Relaxed structures: amorphous Si0.6La0.4O1.1N0.47 on 4H-SiC

The learned potential PET-MAD made the insulator by melting and quenching. DFT then relaxed each cell, the stacks only partly.

A periodic stack with two interfaces, and hydrogen caps where the channel is cut (C120H24La16N22O51Si144), relaxed in r2SCAN:
377
Lattice="9.2284 5.328 0 -9.2284 5.328 0 0 0 46.2942" pbc="T T T"
Si -1.546 2.676 0.041
Si 1.548 2.685 0.027
Si -6.145 5.352 0.025
Si -3.092 5.368 0
Si -0.026 5.351 0.009
Si -4.569 2.644 0.054
Si 3.089 5.304 0.107
C -1.501 9.777 0.539
C 0.004 1.799 0.63
C -4.606 4.445 0.601
C 4.657 4.444 0.628
C -1.553 4.456 0.622
C 1.513 4.454 0.634
C -3.075 7.137 0.634
C 0.034 7.122 0.605
C 1.56 9.75 0.597
C -3.048 1.774 0.698
C 3.084 1.796 0.68
C 3.108 7.096 0.669
Si 0.002 1.779 2.517
Si 3.079 1.779 2.529
Si -4.612 4.442 2.511
Si -1.544 4.444 2.515
Si 1.528 4.441 2.525
Si 4.628 4.437 2.517
Si -3.08 7.112 2.512
Si 0.012 7.109 2.496
Si 3.08 7.103 2.529
Si 6.155 7.1 2.543
Si -1.53 9.767 2.487
Si 1.542 9.759 2.495
C -1.538 0.888 3.142
C 1.538 0.888 3.142
C -6.152 3.552 3.142
C -3.076 3.552 3.142
C 0 3.552 3.142
C 3.076 3.552 3.142
C 6.152 3.552 3.142
C -4.614 6.216 3.142
C -1.538 6.216 3.142
C 1.538 6.216 3.142
C 4.614 6.216 3.142
C 0 8.88 3.142
Si -1.538 0.888 5.036
Si 1.538 0.888 5.036
Si -6.152 3.552 5.036
Si -3.076 3.552 5.036
Si 0 3.552 5.036
Si 3.076 3.552 5.036
Si 6.152 3.552 5.036
Si -4.614 6.216 5.036
Si -1.538 6.216 5.036
Si 1.538 6.216 5.036
Si 4.614 6.216 5.036
Si 0 8.88 5.036
C -3.076 1.776 5.666
C 0 1.776 5.666
C 3.076 1.776 5.666
C -7.69 4.44 5.666
C -4.614 4.44 5.666
C -1.538 4.44 5.666
C 1.538 4.44 5.666
C 4.614 4.44 5.666
C 7.69 4.44 5.666
C -3.076 7.104 5.666
C 0 7.104 5.666
C 3.076 7.104 5.666
Si -3.076 1.776 7.554
Si 0 1.776 7.554
Si 3.076 1.776 7.554
Si -7.69 4.44 7.554
Si -4.614 4.44 7.554
Si -1.538 4.44 7.554
Si 1.538 4.44 7.554
Si 4.614 4.44 7.554
Si 7.69 4.44 7.554
Si -3.076 7.104 7.554
Si 0 7.104 7.554
Si 3.076 7.104 7.554
C 0 0 8.178
C -4.614 2.664 8.178
C -1.538 2.664 8.178
C 1.538 2.664 8.178
C 4.614 2.664 8.178
C -6.152 5.328 8.178
C -3.076 5.328 8.178
C 0 5.328 8.178
C 3.076 5.328 8.178
C 6.152 5.328 8.178
C -1.538 7.992 8.178
C 1.538 7.992 8.178
Si 0 0 10.071
Si -4.614 2.664 10.071
Si -1.538 2.664 10.071
Si 1.538 2.664 10.071
Si 4.614 2.664 10.071
Si -6.152 5.328 10.071
Si -3.076 5.328 10.071
Si 0 5.328 10.071
Si 3.076 5.328 10.071
Si 6.152 5.328 10.071
Si -1.538 7.992 10.071
Si 1.538 7.992 10.071
C -3.076 1.776 10.702
C 0 1.776 10.702
C 3.076 1.776 10.702
C -7.69 4.44 10.702
C -4.614 4.44 10.702
C -1.538 4.44 10.702
C 1.538 4.44 10.702
C 4.614 4.44 10.702
C 7.69 4.44 10.702
C -3.076 7.104 10.702
C 0 7.104 10.702
C 3.076 7.104 10.702
H -3.076 1.776 11.772
H 0 1.776 11.772
H 3.076 1.776 11.772
H -7.69 4.44 11.772
H -4.614 4.44 11.772
H -1.538 4.44 11.772
H 1.538 4.44 11.772
H 4.614 4.44 11.772
H 7.69 4.44 11.772
H -3.076 7.104 11.772
H 0 7.104 11.772
H 3.076 7.104 11.772
H -3.076 1.776 15.632
H 0 1.776 15.632
H 3.076 1.776 15.632
H -7.69 4.44 15.632
H -4.614 4.44 15.632
H -1.538 4.44 15.632
H 1.538 4.44 15.632
H 4.614 4.44 15.632
H 7.69 4.44 15.632
H -3.076 7.104 15.632
H 0 7.104 15.632
H 3.076 7.104 15.632
C -3.076 1.776 16.702
C 0 1.776 16.702
C 3.076 1.776 16.702
C -7.69 4.44 16.702
C -4.614 4.44 16.702
C -1.538 4.44 16.702
C 1.538 4.44 16.702
C 4.614 4.44 16.702
C 7.69 4.44 16.702
C -3.076 7.104 16.702
C 0 7.104 16.702
C 3.076 7.104 16.702
Si 0 0 17.333
Si -4.614 2.664 17.333
Si -1.538 2.664 17.333
Si 1.538 2.664 17.333
Si 4.614 2.664 17.333
Si -6.152 5.328 17.333
Si -3.076 5.328 17.333
Si 0 5.328 17.333
Si 3.076 5.328 17.333
Si 6.152 5.328 17.333
Si -1.538 7.992 17.333
Si 1.538 7.992 17.333
C 0 0 19.227
C -4.614 2.664 19.227
C -1.538 2.664 19.227
C 1.538 2.664 19.227
C 4.614 2.664 19.227
C -6.152 5.328 19.227
C -3.076 5.328 19.227
C 0 5.328 19.227
C 3.076 5.328 19.227
C 6.152 5.328 19.227
C -1.538 7.992 19.227
C 1.538 7.992 19.227
Si -3.076 1.776 19.85
Si 0 1.776 19.85
Si 3.076 1.776 19.85
Si -7.69 4.44 19.85
Si -4.614 4.44 19.85
Si -1.538 4.44 19.85
Si 1.538 4.44 19.85
Si 4.614 4.44 19.85
Si 7.69 4.44 19.85
Si -3.076 7.104 19.85
Si 0 7.104 19.85
Si 3.076 7.104 19.85
C -3.076 1.776 21.738
C 0 1.776 21.738
C 3.076 1.776 21.738
C -7.69 4.44 21.738
C -4.614 4.44 21.738
C -1.538 4.44 21.738
C 1.538 4.44 21.738
C 4.614 4.44 21.738
C 7.69 4.44 21.738
C -3.076 7.104 21.738
C 0 7.104 21.738
C 3.076 7.104 21.738
Si -1.538 0.888 22.369
Si 1.538 0.888 22.369
Si -6.152 3.552 22.369
Si -3.076 3.552 22.369
Si 0 3.552 22.369
Si 3.076 3.552 22.369
Si 6.152 3.552 22.369
Si -4.614 6.216 22.369
Si -1.538 6.216 22.369
Si 1.538 6.216 22.369
Si 4.614 6.216 22.369
Si 0 8.88 22.369
C -1.538 0.888 24.262
C 1.538 0.888 24.262
C -6.152 3.552 24.262
C -3.076 3.552 24.262
C 0 3.552 24.262
C 3.076 3.552 24.262
C 6.152 3.552 24.262
C -4.614 6.216 24.262
C -1.538 6.216 24.262
C 1.538 6.216 24.262
C 4.614 6.216 24.262
C 0 8.88 24.262
Si 7.681 4.451 24.849
Si -3.079 7.093 24.821
Si 0.003 7.096 24.839
Si 0.004 1.778 24.926
Si -7.683 4.444 24.911
Si -4.613 4.438 24.914
Si -1.544 4.415 24.929
Si 1.534 4.436 24.881
Si 4.592 4.45 24.902
Si -6.15 7.097 24.889
Si 3.077 7.108 24.892
Si 6.145 7.099 24.916
C 1.509 4.441 26.741
C 7.645 4.447 26.744
C -3.071 7.077 26.701
C -0.017 7.083 26.746
C 0.014 1.768 26.824
C -4.621 4.445 26.797
C 4.531 4.436 26.814
C -6.128 7.079 26.759
C 3.044 7.119 26.762
C 6.112 7.072 26.771
C 1.53 9.768 26.836
C -1.563 4.386 26.869
Si -1.552 7.996 27.017
Si -4.598 7.974 27.316
Si 1.6 2.673 27.419
Si -3.088 5.311 27.418
Si -0.024 5.284 27.383
Si 2.984 5.372 27.396
Si 1.518 7.994 27.383
Si -0.027 10.638 27.395
Si -1.593 2.558 27.537
Si -6.137 5.331 27.472
Si 6.047 5.31 27.479
Si 4.598 7.988 27.456
O -4.244 7.914 28.919
O 1.879 2.804 28.995
O 8.933 5.194 29.018
O 0.134 5.416 29.018
O -3.078 5.567 29.043
O 1.32 7.81 29.016
O 4.519 8.014 29.028
O -6.132 5.407 29.086
O 2.729 5.562 29.079
N -1.633 2.225 29.209
N 6.051 5.173 29.166
Si 7.476 5.882 29.685
Si 1.333 6.312 29.738
Si -3.462 6.867 29.977
La 0.296 2.455 30.649
La 3.978 4.066 30.658
Si -5.916 5.559 30.725
O -2.171 7.477 30.73
N -4.673 6.696 31.136
La -3.984 2.576 31.206
O 7.874 5.686 31.229
O -7.356 6.094 31.321
N 1.079 6.595 31.34
O -5.535 4.179 31.418
La -0.117 8.845 31.505
O 1.793 4.057 31.552
O 4.348 5.82 32.164
Si 1.105 5.295 32.432
N -2.589 3.812 32.665
O -0.079 2.297 32.996
La -2.824 6.145 32.973
O 1.47 9.2 33.138
Si -1.135 3.5 33.424
N -0.281 4.991 33.363
O 2.211 5.387 33.642
O -1.289 8.078 33.631
La 1.792 1.043 33.67
Si 3.764 5.915 33.703
N 3.657 7.517 34.353
Si 2.22 8.447 34.408
O -4.57 7.152 34.54
N 4.535 4.842 34.771
O 1.002 7.345 34.864
Si -0.55 7.859 35.022
O 2.452 2.922 35.129
O -1.243 3.173 35.086
Si 4.088 3.265 35.157
O 0.002 0.792 35.5
N -7.015 4.501 35.498
La 0.816 4.7 35.655
O -1.319 6.733 36.048
Si -0.939 2.012 36.228
N -0.356 8.915 36.414
Si 0.77 10.209 36.37
La 4.757 6.772 36.475
O -2.275 1.371 36.82
O 4.472 3.044 36.809
La -5.492 5.894 36.876
N -0.005 2.831 37.365
N 2.721 5.044 37.356
Si -0.69 7.541 37.401
O -4.291 4.083 37.719
O 0.507 6.43 37.725
N -7.993 5.53 37.859
Si 3.528 3.722 37.992
O 2.908 7.63 37.957
Si 0.956 1.837 38.297
O 2.518 2.428 38.321
Si 2.018 6.227 38.306
O -1.301 7.888 38.826
Si -4.274 4.515 39.276
O -4.681 6.09 39.29
O 4.278 3.88 39.379
O 5.05 6.955 39.483
Si 3.534 7.501 39.528
O 0.533 1.761 39.886
N 2.345 6.353 39.97
La 0.09 9.789 40.003
O -5.547 3.725 40.101
O -2.881 4.372 40.062
La -1.87 2.213 40.217
O 7.356 5.319 40.414
La -2.642 6.851 40.585
La 3.052 2.155 40.889
La 5.003 5.113 41.314
O 1.011 8.427 41.541
O -3.785 8.282 41.571
La 1.197 6.085 42.13
N 2.761 3.966 42.27
O -2.862 1.789 42.403
O -4.771 5.967 42.353
O -7.623 6.114 42.411
O -1.295 6.202 42.431
O 3.426 6.854 42.516
La -6.356 3.95 42.593
Si 3.012 3.652 43.893
Si -4.632 6.348 43.922
Si 1.589 1.062 43.996
Si -2.964 1.791 43.992
Si -1.606 6.25 44.005
Si 3.316 6.839 44.15
N 4.424 2.671 44.496
N -3.147 5.623 44.545
N 1.94 7.782 44.502
N 1.659 2.686 44.578
N -6.124 5.563 44.58
O 6.292 5.577 44.63
N 4.737 7.718 44.618
O -1.498 7.768 44.639
O 0.34 0.236 44.665
O -1.745 2.626 44.699
N 3.11 5.217 44.677
O -0.314 5.422 44.657
Si 1.609 7.962 46.182
Si 4.606 2.687 46.264
Si -9.168 5.36 46.284
Si 6.187 5.358 46.275
Si -1.514 7.984 46.278

A periodic stack with two interfaces, and hydrogen caps where the channel is cut (C120H24La16N22O51Si144), relaxed in r2SCAN:
377
Lattice="9.2284 5.328 0 -9.2284 5.328 0 0 0 46.6311" pbc="T T T"
Si -0.024 0.021 0.018
Si -0.033 5.382 0.036
Si 3.077 5.38 0.036
Si 1.518 8.003 0.073
Si 1.518 2.679 0.381
C -1.587 4.5 0.526
C -3.096 1.821 0.588
C -7.713 4.465 0.593
C -4.66 4.458 0.6
C 1.517 4.472 0.642
C 4.615 4.496 0.561
C 7.676 4.465 0.612
C -3.108 7.154 0.629
C -0.03 1.805 0.664
C 3.062 1.799 0.669
C -0.031 7.132 0.654
C 3.067 7.134 0.657
Si -3.084 1.784 2.471
Si -4.62 4.436 2.483
Si 7.683 4.439 2.489
Si -1.559 4.455 2.472
Si 4.628 4.455 2.481
Si -3.078 7.114 2.489
Si -0.015 7.109 2.52
Si 3.087 7.112 2.517
Si 1.536 9.766 2.509
Si -0.013 1.775 2.558
Si 1.535 4.45 2.564
Si -6.144 7.101 2.559
C -1.538 0.888 3.142
C 1.538 0.888 3.142
C -6.152 3.552 3.142
C -3.076 3.552 3.142
C 0 3.552 3.142
C 3.076 3.552 3.142
C 6.152 3.552 3.142
C -4.614 6.216 3.142
C -1.538 6.216 3.142
C 1.538 6.216 3.142
C 4.614 6.216 3.142
C 0 8.88 3.142
Si -1.538 0.888 5.036
Si 1.538 0.888 5.036
Si -6.152 3.552 5.036
Si -3.076 3.552 5.036
Si 0 3.552 5.036
Si 3.076 3.552 5.036
Si 6.152 3.552 5.036
Si -4.614 6.216 5.036
Si -1.538 6.216 5.036
Si 1.538 6.216 5.036
Si 4.614 6.216 5.036
Si 0 8.88 5.036
C -3.076 1.776 5.666
C 0 1.776 5.666
C 3.076 1.776 5.666
C -7.69 4.44 5.666
C -4.614 4.44 5.666
C -1.538 4.44 5.666
C 1.538 4.44 5.666
C 4.614 4.44 5.666
C 7.69 4.44 5.666
C -3.076 7.104 5.666
C 0 7.104 5.666
C 3.076 7.104 5.666
Si -3.076 1.776 7.554
Si 0 1.776 7.554
Si 3.076 1.776 7.554
Si -7.69 4.44 7.554
Si -4.614 4.44 7.554
Si -1.538 4.44 7.554
Si 1.538 4.44 7.554
Si 4.614 4.44 7.554
Si 7.69 4.44 7.554
Si -3.076 7.104 7.554
Si 0 7.104 7.554
Si 3.076 7.104 7.554
C 0 0 8.178
C -4.614 2.664 8.178
C -1.538 2.664 8.178
C 1.538 2.664 8.178
C 4.614 2.664 8.178
C -6.152 5.328 8.178
C -3.076 5.328 8.178
C 0 5.328 8.178
C 3.076 5.328 8.178
C 6.152 5.328 8.178
C -1.538 7.992 8.178
C 1.538 7.992 8.178
Si 0 0 10.071
Si -4.614 2.664 10.071
Si -1.538 2.664 10.071
Si 1.538 2.664 10.071
Si 4.614 2.664 10.071
Si -6.152 5.328 10.071
Si -3.076 5.328 10.071
Si 0 5.328 10.071
Si 3.076 5.328 10.071
Si 6.152 5.328 10.071
Si -1.538 7.992 10.071
Si 1.538 7.992 10.071
C -3.076 1.776 10.702
C 0 1.776 10.702
C 3.076 1.776 10.702
C -7.69 4.44 10.702
C -4.614 4.44 10.702
C -1.538 4.44 10.702
C 1.538 4.44 10.702
C 4.614 4.44 10.702
C 7.69 4.44 10.702
C -3.076 7.104 10.702
C 0 7.104 10.702
C 3.076 7.104 10.702
H -3.076 1.776 11.772
H 0 1.776 11.772
H 3.076 1.776 11.772
H -7.69 4.44 11.772
H -4.614 4.44 11.772
H -1.538 4.44 11.772
H 1.538 4.44 11.772
H 4.614 4.44 11.772
H 7.69 4.44 11.772
H -3.076 7.104 11.772
H 0 7.104 11.772
H 3.076 7.104 11.772
H -3.076 1.776 15.632
H 0 1.776 15.632
H 3.076 1.776 15.632
H -7.69 4.44 15.632
H -4.614 4.44 15.632
H -1.538 4.44 15.632
H 1.538 4.44 15.632
H 4.614 4.44 15.632
H 7.69 4.44 15.632
H -3.076 7.104 15.632
H 0 7.104 15.632
H 3.076 7.104 15.632
C -3.076 1.776 16.702
C 0 1.776 16.702
C 3.076 1.776 16.702
C -7.69 4.44 16.702
C -4.614 4.44 16.702
C -1.538 4.44 16.702
C 1.538 4.44 16.702
C 4.614 4.44 16.702
C 7.69 4.44 16.702
C -3.076 7.104 16.702
C 0 7.104 16.702
C 3.076 7.104 16.702
Si 0 0 17.333
Si -4.614 2.664 17.333
Si -1.538 2.664 17.333
Si 1.538 2.664 17.333
Si 4.614 2.664 17.333
Si -6.152 5.328 17.333
Si -3.076 5.328 17.333
Si 0 5.328 17.333
Si 3.076 5.328 17.333
Si 6.152 5.328 17.333
Si -1.538 7.992 17.333
Si 1.538 7.992 17.333
C 0 0 19.227
C -4.614 2.664 19.227
C -1.538 2.664 19.227
C 1.538 2.664 19.227
C 4.614 2.664 19.227
C -6.152 5.328 19.227
C -3.076 5.328 19.227
C 0 5.328 19.227
C 3.076 5.328 19.227
C 6.152 5.328 19.227
C -1.538 7.992 19.227
C 1.538 7.992 19.227
Si -3.076 1.776 19.85
Si 0 1.776 19.85
Si 3.076 1.776 19.85
Si -7.69 4.44 19.85
Si -4.614 4.44 19.85
Si -1.538 4.44 19.85
Si 1.538 4.44 19.85
Si 4.614 4.44 19.85
Si 7.69 4.44 19.85
Si -3.076 7.104 19.85
Si 0 7.104 19.85
Si 3.076 7.104 19.85
C -3.076 1.776 21.738
C 0 1.776 21.738
C 3.076 1.776 21.738
C -7.69 4.44 21.738
C -4.614 4.44 21.738
C -1.538 4.44 21.738
C 1.538 4.44 21.738
C 4.614 4.44 21.738
C 7.69 4.44 21.738
C -3.076 7.104 21.738
C 0 7.104 21.738
C 3.076 7.104 21.738
Si -1.538 0.888 22.368
Si 1.538 0.888 22.368
Si -6.152 3.552 22.368
Si -3.076 3.552 22.368
Si 0 3.552 22.368
Si 3.076 3.552 22.368
Si 6.152 3.552 22.368
Si -4.614 6.216 22.368
Si -1.538 6.216 22.368
Si 1.538 6.216 22.368
Si 4.614 6.216 22.368
Si 0 8.88 22.368
C -1.538 0.888 24.262
C 1.538 0.888 24.262
C -6.152 3.552 24.262
C -3.076 3.552 24.262
C 0 3.552 24.262
C 3.076 3.552 24.262
C 6.152 3.552 24.262
C -4.614 6.216 24.262
C -1.538 6.216 24.262
C 1.538 6.216 24.262
C 4.614 6.216 24.262
C 0 8.88 24.262
Si -1.537 9.759 24.849
Si -3.058 1.787 24.907
Si 0.008 1.776 24.917
Si -4.609 4.432 24.906
Si -1.538 4.432 24.896
Si 1.536 4.435 24.904
Si 4.606 4.434 24.892
Si -6.141 7.081 24.895
Si -3.071 7.102 24.858
Si 0.002 7.1 24.9
Si 3.078 7.087 24.898
Si 1.54 9.765 24.891
C -3.047 7.088 26.702
C -1.539 9.743 26.7
C -2.997 1.776 26.82
C -4.58 4.392 26.798
C -1.526 4.424 26.784
C 1.532 4.4 26.809
C 4.601 4.408 26.802
C -6.101 7.022 26.793
C 3.09 7.043 26.77
C 0.012 7.087 26.817
C 1.537 9.741 26.782
C 0.05 1.756 26.863
Si 6.158 5.312 27.289
Si -0.02 10.604 27.349
Si 1.644 2.613 27.419
Si -3.056 5.331 27.364
Si -0.011 5.314 27.423
Si -4.567 7.929 27.379
Si 4.659 7.911 27.446
Si -1.542 7.985 27.376
Si 1.565 7.953 27.39
Si -1.45 2.702 27.526
Si -6.123 5.225 27.454
Si 3.052 5.276 27.458
O 6.242 5.253 28.936
O 1.994 2.586 29.04
O 8.907 5.142 28.995
O -2.956 5.611 28.981
O -4.414 7.782 29.017
O 1.729 8.007 29.018
O -6.141 4.878 29.092
O 2.949 5.056 29.134
O -0.116 5.328 29.058
N 4.528 7.776 29.117
N -1.764 8.138 29.116
O -1.162 2.924 29.188
Si 3.148 8.609 29.628
Si 7.507 4.446 29.688
Si -3.059 7.098 29.7
Si 2.405 3.792 30.148
Si -0.523 4.207 30.191
La 4.91 6.006 30.917
N 0.929 3.728 30.977
La 0.241 1.097 31.074
O 3.638 3.784 31.222
O 3.111 8.219 31.199
N 7.369 4.917 31.263
N -3.027 6.93 31.361
O -4.143 4.426 31.527
N -1.416 4.57 31.561
O 0.999 9.764 31.831
Si -2.848 5.324 31.979
Si -5.082 3.406 32.373
La -0.865 8.257 32.537
O -6.956 6.456 32.684
O 4.861 7.383 32.916
La -4.84 7.525 33.001
Si -7.308 4.887 33.106
O 1.155 7.384 33.248
La 0.171 3.87 33.35
O -0.355 1.598 33.496
N -5.9 4.153 33.627
O -3.1 5.562 33.595
O -2.534 8.392 34.207
N 2.211 5.074 34.316
O 0.782 10.048 34.33
Si 1.169 6.439 34.536
O -0.384 5.836 34.564
Si 0.157 0.808 34.822
N 3.901 2.897 35.381
La 3.745 7.976 35.382
O 1.453 1.58 35.496
Si 3.192 4.483 35.525
O -1.636 3.365 35.596
La -2.322 5.599 35.754
N -0.993 0.6 36.047
N 1.538 7.218 36.02
La 6.651 3.981 36.134
N 4.301 5.558 36.208
Si 2.72 2.144 36.358
Si -1.528 2.105 36.602
O 1.993 3.712 36.727
O -1.065 7.609 37.018
N -4.35 4.425 37.185
Si 0.412 6.938 37.227
N -3.033 1.828 37.399
O -0.054 5.303 37.384
O -0.346 2.654 37.748
Si 4.886 5.966 37.722
Si 0.719 3.932 37.793
N -6.204 6.66 37.774
Si -3.809 3.151 38.117
O 4.011 7.364 38.342
Si -5.359 5.288 38.377
La -8.552 5.546 38.668
O 1.159 7.216 38.694
N -6.632 4.192 38.818
N 5.163 4.716 38.767
O 1.44 3.942 39.192
Si 2.578 7.919 39.223
O -3.019 3.523 39.478
O 7.711 5.272 39.645
N -4.433 5.769 39.742
La 3.875 2.728 40.017
Si 6.18 4.912 40.149
O 0.977 1.319 40.566
Si -3.338 4.811 40.597
O 2.796 7.308 40.673
La -1.351 2.1 40.84
O 5.987 3.535 40.998
La 1.052 5.293 41.025
O -1.872 5.348 41.062
O 5.758 6.16 41.152
O 2.696 3.717 41.684
O -3.704 3.819 41.904
O -0.02 3.557 42.222
La 1.625 1.941 42.728
O -5.176 6.53 42.726
La 4.229 7.319 42.679
O -1.05 0.898 42.766
O 1.727 6.448 42.909
La -3.082 8.823 43.446
La -1.816 4.576 43.478
Si -1.415 0.988 44.33
Si -4.855 6.346 44.3
Si 1.532 6.317 44.459
N -3.45 5.528 44.843
N 6.385 5.457 44.788
N -1.414 2.609 44.873
N 4.43 2.631 44.908
O -1.576 7.983 44.949
O 4.485 7.961 44.9
O -0.073 0.233 45.026
O 0.191 5.479 44.988
O 2.823 5.476 45.034
O -6.2 5.585 44.987
O 1.495 7.815 45.075
Si -4.644 2.688 46.511
Si -3.189 5.416 46.532
Si 6.173 5.393 46.507
Si -1.568 2.712 46.561
Si 4.59 2.721 46.587
Si -6.188 5.354 46.625
Si -1.57 8.018 46.563
